Relaxed structures from a DFT study of these cases:
- Al on In's site with added H near the interface of amorphous HfO2 on amorphous In3GaZn2O8
- Al on In's site near the interface of amorphous HfO2 on amorphous In3GaZn2O8

They can include metastable forms and reference structures, such as a clean host or a free molecule. Learned potentials proposed many of the starting structures, and made any amorphous part.

A periodic cell (AlGa10Hf40In29O160Zn20), relaxed in HSE06:
260
Lattice="11 0 0 0 11 0 0 0 26.6804" pbc="T T T"
O 4.322 5.801 0.345
In 1.713 9.254 0.278
O 5.066 0.062 0.524
O 3.486 8.317 0.696
Ga 0.821 4.11 0.779
O 10.45 5.384 0.923
In 9.645 1.841 0.961
Zn 5.024 1.915 1.105
O 0.44 7.73 1.085
O 7.011 5.386 1.423
Zn 6.91 7.466 1.439
O 7.442 9.691 1.477
O 8.871 7.393 1.643
In 9.595 9.456 1.824
O 0.651 10.183 1.841
In 1.824 0.932 2.044
O 0.575 2.65 2.021
O 1.909 5.118 2.001
In 4.84 9.569 1.952
In 3.616 6.606 2.092
Zn 7.196 0.486 2.202
In 8.858 5.321 2.341
O 3.524 2.17 2.396
Zn 5.906 4.187 2.38
O 9.213 0.503 2.526
O 6.431 2.356 2.519
Ga 0.743 6.54 2.458
O 5.351 7.689 2.759
O 9.149 3.312 2.901
O 3.133 10.41 2.898
Zn 3.087 3.849 3.225
O 2.098 7.495 3.275
O 4.613 5.114 3.426
O 5.783 10.793 3.519
O 10.528 5.899 3.705
Zn 4.184 0.878 3.824
In 1.489 9.419 3.814
In 0.029 3.699 3.917
O 10.16 9.131 3.913
Zn 7.729 2.438 4
O 0.946 0.609 4.182
O 7.912 5.698 4.283
In 9.939 0.216 4.576
In 5.642 6.681 4.649
O 1.933 4.02 4.709
In 9.168 7.456 4.695
O 7.184 8.133 4.924
O 7.999 0.728 5.029
In 6.604 10.02 5.302
O 3.427 1.521 5.439
O 10.559 2.78 5.669
O 7.132 3.139 5.749
O 3.772 6.872 5.768
O 1.778 9.086 5.846
Ga 7.8 4.819 5.909
In 1.402 1.385 6.149
O 4.648 9.822 6.187
In 2.555 5.188 6.282
O 6.197 5.613 6.376
Ga 3.363 8.491 6.538
O 10.653 0.016 6.59
O 9.878 7.832 6.587
Ga 4.186 0.528 6.79
Zn 5.463 3.551 6.975
Zn 0.265 9.138 7.044
In 7.66 1.422 7.078
O 9.102 5.052 7.163
O 7.386 10.353 7.219
Al 10.525 3.567 7.315
O 0.761 4.939 7.296
O 5.561 1.589 7.361
O 3.834 4.319 7.599
O 2.678 0.465 7.793
Ga 9.198 6.794 7.909
O 0.767 2.306 8.004
O 9.181 2.46 8.001
Zn 6.164 6.12 8.202
O 3.126 8.297 8.356
In 10.403 0.555 8.609
O 7.578 7.381 8.681
O 6.386 4.149 8.808
O 0.586 9.711 8.943
Zn 0.8 5.433 9.133
In 7.117 9.521 9.054
O 10.405 6.9 9.281
Zn 5.485 1.3 9.412
Zn 2.075 2.106 9.413
In 2.769 10.1 9.386
O 5.046 10.414 9.543
O 7.384 1.369 9.57
In 8.135 3.454 9.709
In 4.355 4.411 9.691
O 9.085 10.04 9.697
O 10.163 4.325 9.847
O 5.114 6.421 9.832
O 4.017 2.41 9.888
O 2.475 5.427 10.104
In 3.241 7.364 10.238
Ga 10.601 8.717 10.28
O 10.424 1.233 10.53
O 2.287 0.548 10.737
Ga 9.755 5.957 10.921
O 1.213 7.736 10.895
In 6.847 6.997 11.065
O 6.636 9.03 11.069
In 8.503 0.613 11.182
O 1.669 3.004 11.241
O 7.98 5.281 11.18
O 9.157 7.702 11.315
O 3.509 9.081 11.379
Ga 5.119 10.03 11.515
O 8.527 2.737 11.724
In 10.632 3.047 11.666
Zn 0.745 0.37 11.859
In 3.579 1.899 11.939
O 4.08 4.107 12.046
O 10.854 9.665 12.075
O 5.424 0.827 12.158
In 2.065 4.827 12.167
O 10.862 5.225 12.244
O 5.45 6.749 12.623
Zn 8.09 4.194 12.945
In 1.352 8.298 12.865
O 8.036 10.718 12.947
In 9.141 8.829 13.08
O 10.827 1.501 13.178
Ga 5.021 5.112 13.252
O 2.271 6.445 13.492
O 2.635 0.989 13.573
O 5.177 9.826 13.621
O 6.403 4.038 13.763
O 10.666 7.532 13.937
O 1.24 3.883 13.975
Zn 5.864 8.024 14.021
Hf 6.365 0.379 14.182
O 7.75 7.858 14.167
O 9.258 4.632 14.428
Hf 0.084 5.629 14.422
Zn 3.39 10.356 14.375
Zn 9.803 0.737 14.736
Hf 1.21 2.012 14.711
O 2.27 8.752 14.714
O 4.356 5.278 14.997
O 5.238 1.904 15.069
O 8.079 0.408 15.367
Hf 3.133 6.934 15.408
O 0.506 10.938 15.401
Zn 8.355 6.749 15.56
O 10.456 2.427 15.698
Hf 5.87 3.885 15.748
O 4.886 7.961 15.703
O 1.54 5.816 15.985
O 2.486 2.392 16.245
O 5.858 10.744 16.163
O 10.053 5.971 16.287
O 3.12 10.74 16.317
O 7.532 2.79 16.362
Hf 9.282 3.892 16.433
O 7.017 5.433 16.359
Hf 1.382 9.737 16.697
Hf 4.366 1.229 16.841
O 7.647 7.919 17.091
Hf 5.819 8.927 17.209
Hf 7.803 0.912 17.306
O 4.737 3.371 17.322
O 2.498 7.835 17.326
O 10.808 8.302 17.412
O 0.115 4.097 17.645
Hf 0.65 6.436 17.72
O 9.486 10.684 17.67
Hf 1.99 3.32 17.924
O 8.635 4.643 18.231
O 5.964 1.267 18.322
O 9.23 2.056 18.297
Hf 7.101 6.02 18.337
O 5.311 7.386 18.442
Hf 9.041 8.815 18.355
O 4.51 9.891 18.539
O 7.233 10.027 18.523
O 1.293 10.678 18.494
O 3.373 1.919 18.687
O 2.185 5.156 18.772
O 0.899 2.128 19.15
Hf 10.482 0.562 19.254
O 5.984 4.817 19.32
Hf 5.253 3.003 19.444
Hf 3.619 8.144 19.388
Hf 10.037 3.666 19.463
O 10.685 5.87 19.546
O 8.358 7.184 19.51
O 1.492 7.71 19.767
O 10.016 9.499 20.016
Hf 5.905 10.703 20.034
Hf 2.505 0.689 20.089
O 6.824 2.45 20.532
O 4.521 1.04 20.728
O 9.84 1.938 20.743
Hf 1.531 5.775 20.673
O 3.625 6.578 20.681
O 2.723 9.715 20.74
O 8.712 4.507 20.758
O 5.086 9.046 20.925
O 0.654 0.191 21.023
O 0.481 3.992 21.069
O 4.32 3.701 21.165
Hf 9.304 6.348 21.157
Hf 0.716 9.084 21.203
O 7.335 10.651 21.388
O 2.313 1.937 21.726
O 0.107 6.99 21.913
Hf 7.48 3.498 22.016
Hf 0.336 2.151 22.101
O 8.057 7.625 22.117
Hf 4.4 5.506 22.242
O 6.418 5.228 22.404
O 2.263 5.643 22.564
Hf 3.911 9.157 22.597
Hf 4.158 2.165 22.661
Hf 8.221 9.542 22.674
O 1.971 8.572 22.829
O 10.233 9.428 22.814
O 4.199 0.058 23.13
O 8.861 5.372 23.108
O 6.195 2.379 23.29
O 8.882 2.634 23.309
O 4.805 7.388 23.282
O 4.043 4.066 23.651
O 0.625 0.685 23.752
O 0.422 3.249 23.85
Hf 7.269 6.604 23.811
Hf 1.35 6.887 23.837
O 7.288 8.663 24.273
O 8.618 10.928 24.277
O 3.226 1.858 24.586
Hf 9.726 4.222 24.571
Hf 7.536 1.721 24.696
Hf 10.522 10.266 24.705
O 3.761 9.221 24.843
O 6.143 0.21 24.945
O 10.936 5.926 24.928
O 5.758 5.826 25.014
O 2.816 6.327 25.056
O 0.592 8.526 25.245
Hf 4.126 0.135 25.273
Hf 1.192 1.906 25.297
O 8.063 3.511 25.536
O 8.406 6.267 25.508
Hf 3.846 4.364 25.618
Hf 4.494 7.417 25.59
Hf 7.306 9.905 26.069
O 10.834 0.599 26.21
O 9.304 9.159 26.236
O 10.617 3.131 26.252
O 2.164 3.539 26.322
Zn 6.787 4.732 26.3
O 5.28 3.244 26.437
Hf 10.034 7.126 26.377
O 2.375 0.314 26.51
O 6.05 8.334 26.561
O 7.939 0.982 26.672

A periodic cell (AlGa10Hf40In29O160Zn20, charge -1, net moment 1 μB), relaxed in HSE06:
260
Lattice="11 0 0 0 11 0 0 0 26.6804" pbc="T T T"
O 4.34 5.763 0.33
In 1.72 9.234 0.286
O 5.04 0.018 0.532
O 3.488 8.28 0.721
Ga 0.834 4.075 0.751
O 10.496 5.376 0.912
In 9.639 1.82 0.966
Zn 5.061 1.887 1.096
O 0.429 7.75 1.114
O 7.026 5.318 1.446
Zn 6.91 7.414 1.442
O 7.437 9.65 1.463
O 8.87 7.349 1.576
In 9.615 9.39 1.82
O 0.585 2.585 1.895
O 0.7 10.185 1.915
In 1.877 0.932 1.983
O 1.942 5.052 1.981
In 4.838 9.523 1.979
In 3.67 6.518 2.111
Zn 7.222 0.415 2.26
O 3.55 2.159 2.401
In 8.898 5.276 2.363
Ga 0.748 6.454 2.422
O 9.231 0.406 2.498
O 6.428 2.283 2.523
Zn 5.951 4.134 2.475
O 9.153 3.211 2.783
O 5.379 7.63 2.773
O 3.111 10.408 2.961
Zn 3.042 3.808 3.293
O 2.135 7.358 3.278
O 4.61 5.043 3.468
O 5.794 10.718 3.531
O 10.517 5.93 3.674
Zn 4.251 0.876 3.809
In 1.535 9.245 3.758
O 10.255 9.087 3.918
Zn 7.754 2.413 3.99
In 10.991 3.384 3.969
O 0.656 1.289 4.27
O 7.931 5.624 4.28
In 9.946 0.117 4.558
In 5.746 6.587 4.692
In 9.233 7.388 4.714
O 1.856 3.921 4.78
O 7.258 8.1 4.91
O 8.022 0.697 5.003
In 6.646 9.969 5.327
O 3.477 1.438 5.43
O 7.066 3.104 5.705
O 9.841 3.572 5.675
O 3.806 6.863 5.783
O 1.83 9.181 5.814
Ga 8.096 4.638 5.879
In 1.508 1.349 6.204
In 2.505 5.205 6.276
O 4.709 9.806 6.266
O 6.359 5.532 6.38
Ga 3.399 8.488 6.535
O 10.706 0.048 6.566
O 9.893 7.861 6.616
Ga 4.252 0.523 6.826
Zn 5.491 3.643 6.908
In 7.638 1.465 7.029
Zn 0.303 9.152 7.04
O 7.427 10.393 7.231
O 0.715 5.084 7.321
O 5.563 1.641 7.402
Al 10.411 3.77 7.407
O 8.946 5.128 7.482
O 3.812 4.314 7.56
O 2.715 0.539 7.828
O 0.727 2.421 7.862
O 9.157 2.465 8.032
Ga 9.139 6.908 7.966
Zn 6.239 6.109 8.173
O 3.078 8.335 8.349
In 10.345 0.588 8.577
O 7.526 7.489 8.739
O 6.345 4.149 8.849
O 0.578 9.765 8.931
Zn 0.814 5.574 9.146
In 7.084 9.627 9.085
O 10.378 6.988 9.323
Zn 5.473 1.375 9.422
Zn 2.041 2.158 9.358
In 2.743 10.133 9.395
O 7.366 1.363 9.617
In 4.339 4.449 9.64
O 5.014 10.47 9.557
In 8.117 3.493 9.699
O 9.089 10.069 9.717
O 10.195 4.359 9.827
O 5.121 6.46 9.794
O 3.98 2.454 9.887
O 2.485 5.484 10.111
In 3.275 7.412 10.233
Ga 10.589 8.768 10.281
O 10.437 1.272 10.5
O 2.264 0.597 10.722
Ga 9.745 5.994 10.922
O 1.224 7.789 10.884
In 6.853 7.054 11.013
O 6.622 9.095 11.101
In 8.519 0.652 11.196
O 1.661 3.051 11.21
O 7.978 5.312 11.161
O 9.122 7.728 11.351
O 3.498 9.122 11.404
Ga 5.101 10.084 11.523
In 10.634 3.089 11.631
O 8.539 2.779 11.717
Zn 0.731 0.401 11.839
In 3.556 1.942 11.923
O 4.066 4.135 12.059
O 10.845 9.696 12.081
O 5.401 0.869 12.187
In 2.065 4.865 12.154
O 10.859 5.268 12.242
O 5.483 6.769 12.609
Zn 8.085 4.235 12.927
In 1.354 8.33 12.856
O 8.049 10.769 12.968
In 9.133 8.862 13.094
O 10.818 1.533 13.159
Ga 5.031 5.137 13.239
O 2.268 6.477 13.493
O 2.619 1.019 13.565
O 5.167 9.854 13.634
O 6.405 4.056 13.763
O 10.67 7.564 13.944
O 1.234 3.913 13.965
Zn 5.864 8.051 14.003
Hf 6.356 0.402 14.181
O 7.746 7.942 14.227
O 9.242 4.68 14.422
Hf 0.08 5.659 14.415
Zn 3.377 10.388 14.364
Zn 9.783 0.76 14.706
Hf 1.194 2.042 14.694
O 2.261 8.779 14.72
O 4.359 5.303 14.989
O 5.23 1.924 15.073
O 8.071 0.429 15.376
Hf 3.13 6.953 15.401
O 0.487 10.96 15.394
Zn 8.353 6.763 15.556
O 10.433 2.452 15.674
Hf 5.859 3.901 15.742
O 4.882 7.978 15.692
O 1.538 5.835 15.98
O 2.47 2.406 16.236
O 5.851 10.76 16.168
O 10.052 5.988 16.289
O 3.111 10.758 16.312
O 7.521 2.807 16.364
Hf 9.269 3.914 16.419
O 7.016 5.443 16.354
Hf 1.371 9.752 16.674
Hf 4.36 1.241 16.837
O 7.637 7.919 17.102
Hf 5.814 8.936 17.201
Hf 7.795 0.923 17.305
O 4.723 3.385 17.319
O 2.498 7.845 17.325
O 10.805 8.313 17.407
O 0.111 4.1 17.632
Hf 0.65 6.448 17.719
O 9.477 10.686 17.666
Hf 1.986 3.325 17.919
O 8.631 4.649 18.223
O 5.954 1.275 18.319
O 9.228 2.058 18.289
Hf 7.098 6.027 18.333
O 5.304 7.388 18.43
Hf 9.036 8.817 18.352
O 4.503 9.891 18.535
O 7.227 10.034 18.52
O 1.289 10.68 18.482
O 3.367 1.92 18.68
O 2.183 5.162 18.764
O 0.893 2.127 19.14
Hf 10.479 0.561 19.245
O 5.977 4.823 19.314
Hf 5.249 3.009 19.438
Hf 10.035 3.665 19.449
Hf 3.61 8.142 19.374
O 10.68 5.866 19.538
O 8.357 7.184 19.508
O 1.482 7.704 19.755
O 10.011 9.496 20.012
Hf 5.9 10.698 20.032
Hf 2.502 0.679 20.076
O 6.819 2.45 20.523
O 4.515 1.031 20.722
O 9.834 1.932 20.731
O 8.706 4.497 20.743
Hf 1.526 5.77 20.668
O 3.619 6.58 20.676
O 2.718 9.705 20.73
O 5.085 9.039 20.917
O 0.65 0.182 21.009
O 0.48 3.986 21.053
O 4.306 3.692 21.151
Hf 9.3 6.336 21.154
Hf 0.711 9.075 21.198
O 7.332 10.641 21.384
O 2.309 1.923 21.712
O 0.106 6.978 21.903
Hf 7.482 3.487 22.015
Hf 0.331 2.139 22.088
O 8.05 7.61 22.109
Hf 4.395 5.492 22.231
O 6.411 5.211 22.396
O 2.262 5.632 22.556
Hf 3.912 9.135 22.592
Hf 4.156 2.143 22.652
Hf 8.219 9.527 22.667
O 1.97 8.56 22.82
O 10.233 9.405 22.804
O 4.206 0.032 23.121
O 8.853 5.354 23.087
O 6.191 2.354 23.269
O 8.883 2.614 23.297
O 4.807 7.369 23.277
O 4.04 4.045 23.634
O 0.606 0.673 23.732
O 0.424 3.241 23.821
Hf 7.267 6.586 23.81
Hf 1.353 6.872 23.837
O 7.289 8.647 24.263
O 8.62 10.912 24.259
O 3.213 1.823 24.562
Hf 9.721 4.205 24.561
Hf 7.53 1.702 24.692
Hf 10.518 10.245 24.701
O 3.76 9.198 24.846
O 6.139 0.187 24.948
O 10.937 5.908 24.91
O 5.761 5.798 25.007
O 2.817 6.309 25.05
O 0.601 8.506 25.246
Hf 4.127 0.113 25.271
Hf 1.174 1.894 25.274
O 8.038 3.508 25.5
O 8.419 6.25 25.487
Hf 3.859 4.333 25.602
Hf 4.497 7.392 25.598
Hf 7.307 9.882 26.074
O 10.845 0.567 26.2
O 10.595 3.114 26.203
O 9.309 9.142 26.216
O 2.162 3.522 26.27
Zn 6.765 4.695 26.324
O 5.281 3.176 26.379
Hf 10.035 7.106 26.372
O 2.376 0.288 26.507
O 6.063 8.289 26.545
O 7.948 0.96 26.645

A periodic cell (AlGa10HHf40In29O160Zn20, charge +1), relaxed in r2SCAN:
261
Lattice="11 0 0 0 11 0 0 0 26.6804" pbc="T T T"
O 4.355 5.745 0.343
In 1.721 9.242 0.267
O 5.061 0.005 0.53
O 3.475 8.263 0.745
Ga 0.839 4.072 0.754
O 10.504 5.382 0.941
In 9.643 1.82 0.963
Zn 5.043 1.869 1.087
O 0.415 7.771 1.141
O 7.024 5.309 1.452
Zn 6.908 7.402 1.451
O 7.406 9.644 1.493
O 8.858 7.34 1.639
In 9.602 9.393 1.803
O 0.568 2.604 1.926
O 0.685 10.208 1.911
In 1.873 0.949 1.969
O 1.952 5.045 1.986
In 4.853 9.506 1.978
In 3.659 6.513 2.119
Zn 7.198 0.431 2.227
O 3.56 2.151 2.427
Zn 5.904 4.115 2.409
In 8.888 5.255 2.383
Ga 0.734 6.438 2.415
O 9.211 0.412 2.491
O 6.422 2.28 2.506
O 5.381 7.608 2.8
O 9.144 3.202 2.874
O 3.107 10.408 2.951
Zn 3.037 3.802 3.281
O 2.112 7.318 3.333
O 4.615 5.017 3.474
O 5.765 10.732 3.546
O 10.527 5.908 3.698
In 1.516 9.238 3.706
Zn 4.203 0.855 3.855
O 10.241 9.099 3.909
Zn 7.691 2.4 3.988
In 10.978 3.402 4.041
O 0.641 1.301 4.288
O 7.945 5.605 4.337
In 9.916 0.135 4.524
In 5.769 6.532 4.69
In 9.218 7.39 4.669
O 1.874 3.933 4.782
O 7.244 8.079 4.933
O 7.984 0.685 4.989
In 6.603 9.952 5.318
O 3.435 1.375 5.498
O 7.164 3.105 5.736
O 3.786 6.854 5.754
O 1.806 9.244 5.764
O 10.009 3.745 5.851
Ga 8.245 4.607 5.918
In 1.464 1.268 6.247
In 2.367 5.367 6.16
O 4.691 9.721 6.343
O 6.289 5.482 6.415
O 10.641 0.061 6.546
Ga 3.319 8.461 6.537
O 9.919 7.868 6.561
Ga 4.195 0.429 6.902
Zn 5.58 3.627 6.899
In 7.632 1.422 7.038
Zn 0.285 9.179 6.986
O 7.426 10.35 7.208
O 5.521 1.615 7.361
O 3.723 4.21 7.451
O 0.862 5.317 7.55
H 3.195 3.409 7.587
O 8.903 5.185 7.574
Al 10.532 3.935 7.714
O 2.653 0.365 7.898
O 0.82 2.487 7.885
Ga 9.177 6.968 7.943
O 9.164 2.422 8.031
Zn 6.309 6.124 8.182
O 2.777 8.071 8.266
In 10.275 0.584 8.566
O 7.569 7.521 8.736
O 6.285 4.108 8.816
O 0.466 9.77 8.87
Zn 1.436 6.643 8.962
In 7.012 9.62 9.069
O 10.445 7.046 9.284
Zn 5.411 1.328 9.392
Zn 2.004 1.974 9.384
In 2.598 9.807 9.509
O 4.979 10.401 9.548
O 7.308 1.3 9.579
In 8.075 3.44 9.667
O 10.152 4.239 9.676
O 9.019 10.056 9.723
O 3.938 2.453 9.806
In 4.396 4.466 9.765
O 5.264 6.466 9.835
O 2.658 5.637 10.217
Ga 10.499 8.81 10.261
O 10.434 1.21 10.503
O 2.271 0.473 10.716
Ga 9.841 5.901 10.732
O 1.353 8.017 10.725
In 7.027 7.063 11.023
O 8.045 5.255 11.091
In 3.71 7.236 11.101
O 6.639 9.092 11.137
In 8.478 0.613 11.201
O 1.667 2.973 11.2
O 9.171 7.662 11.319
Ga 5.157 10.145 11.536
In 10.609 3.044 11.561
O 3.546 9.205 11.559
O 8.498 2.726 11.695
Zn 0.746 0.388 11.867
In 3.547 1.896 11.89
O 4.098 4.094 12.032
In 2.032 4.803 12.115
O 10.867 5.227 12.146
O 10.793 9.698 12.067
O 5.443 0.915 12.162
O 5.391 6.787 12.518
In 1.323 8.352 12.799
Zn 8.061 4.21 12.873
O 8.045 10.73 12.994
O 10.809 1.536 13.145
In 9.113 8.822 13.084
O 2.605 6.605 13.159
Ga 4.99 5.132 13.253
O 2.604 1 13.545
O 5.209 9.883 13.65
O 6.405 4.117 13.766
O 1.237 3.946 13.949
O 10.69 7.504 13.86
O 7.713 7.699 14.035
Zn 5.861 8.071 13.975
Hf 6.369 0.437 14.213
Zn 3.38 10.38 14.331
O 9.197 4.588 14.391
Hf 10.962 5.594 14.378
Zn 9.787 0.739 14.685
Hf 1.19 2.044 14.685
O 2.245 8.774 14.664
O 4.312 5.302 14.98
O 5.195 1.939 15.064
O 8.088 0.416 15.382
Hf 3.139 7.004 15.353
O 0.494 10.955 15.366
Zn 8.277 6.729 15.553
O 10.441 2.441 15.661
O 4.9 7.993 15.661
Hf 5.824 3.9 15.751
O 1.479 5.93 15.821
O 2.466 2.395 16.221
O 9.989 5.958 16.245
O 5.862 10.78 16.17
O 7.486 2.796 16.347
O 3.118 10.732 16.281
Hf 9.247 3.872 16.428
O 6.955 5.451 16.369
Hf 1.365 9.751 16.671
Hf 4.346 1.221 16.842
O 7.644 7.954 17.035
Hf 5.815 8.948 17.202
Hf 7.793 0.917 17.314
O 4.683 3.408 17.331
O 2.51 7.838 17.277
O 10.806 8.296 17.368
O 0.134 4.124 17.589
Hf 0.649 6.426 17.658
O 9.487 10.69 17.655
Hf 2.012 3.324 17.912
O 9.236 2.086 18.243
O 8.619 4.651 18.214
O 5.95 1.281 18.313
Hf 7.072 6.028 18.342
Hf 9.046 8.813 18.33
O 5.308 7.395 18.418
O 4.495 9.911 18.524
O 7.23 10.034 18.518
O 1.294 10.681 18.468
O 3.365 1.893 18.672
O 2.188 5.19 18.713
O 0.89 2.143 19.121
Hf 10.484 0.57 19.231
O 5.978 4.825 19.347
Hf 5.244 3.005 19.441
Hf 10.046 3.685 19.433
Hf 3.606 8.154 19.37
O 10.679 5.881 19.503
O 8.341 7.195 19.486
O 1.49 7.724 19.736
O 10.017 9.488 19.993
Hf 5.908 10.708 20.04
Hf 2.506 0.677 20.087
O 6.827 2.439 20.509
Hf 1.528 5.785 20.643
O 4.519 1.04 20.728
O 9.824 1.948 20.707
O 8.718 4.507 20.741
O 3.626 6.585 20.66
O 2.72 9.71 20.736
O 5.088 9.043 20.91
O 0.639 0.188 21.004
O 0.491 3.996 21.035
O 4.289 3.69 21.142
Hf 9.294 6.356 21.139
Hf 0.706 9.077 21.194
O 7.338 10.663 21.393
O 2.302 1.925 21.718
O 0.103 6.984 21.884
Hf 7.492 3.478 21.999
Hf 0.318 2.147 22.081
O 8.029 7.617 22.098
Hf 4.4 5.49 22.216
O 6.415 5.199 22.392
O 2.261 5.636 22.541
Hf 3.91 9.131 22.591
Hf 4.153 2.147 22.654
Hf 8.207 9.53 22.675
O 1.965 8.56 22.827
O 10.222 9.405 22.801
O 4.201 0.028 23.121
O 8.865 5.374 23.096
O 6.193 2.354 23.265
O 8.9 2.609 23.286
O 4.806 7.365 23.281
O 4.039 4.051 23.632
O 0.606 0.669 23.73
O 0.44 3.249 23.819
Hf 7.263 6.585 23.807
Hf 1.355 6.863 23.833
O 7.274 8.646 24.278
O 8.615 10.915 24.275
Hf 9.729 4.202 24.547
O 3.217 1.832 24.566
Hf 7.528 1.705 24.691
Hf 10.512 10.246 24.696
O 6.136 0.188 24.942
O 10.936 5.905 24.924
O 3.743 9.194 24.869
O 5.762 5.789 25.008
O 2.808 6.3 25.065
Hf 4.128 0.113 25.266
Hf 1.179 1.895 25.269
O 0.582 8.498 25.251
O 8.052 3.507 25.505
O 8.402 6.266 25.516
Hf 3.869 4.315 25.604
Hf 4.493 7.379 25.597
Hf 7.283 9.88 26.084
O 10.849 0.565 26.209
O 10.604 3.123 26.208
O 9.29 9.14 26.241
O 2.179 3.503 26.294
Zn 6.788 4.709 26.314
O 5.303 3.162 26.386
Hf 10.034 7.102 26.373
O 2.386 0.303 26.52
O 6.045 8.282 26.575
O 7.93 0.959 26.668
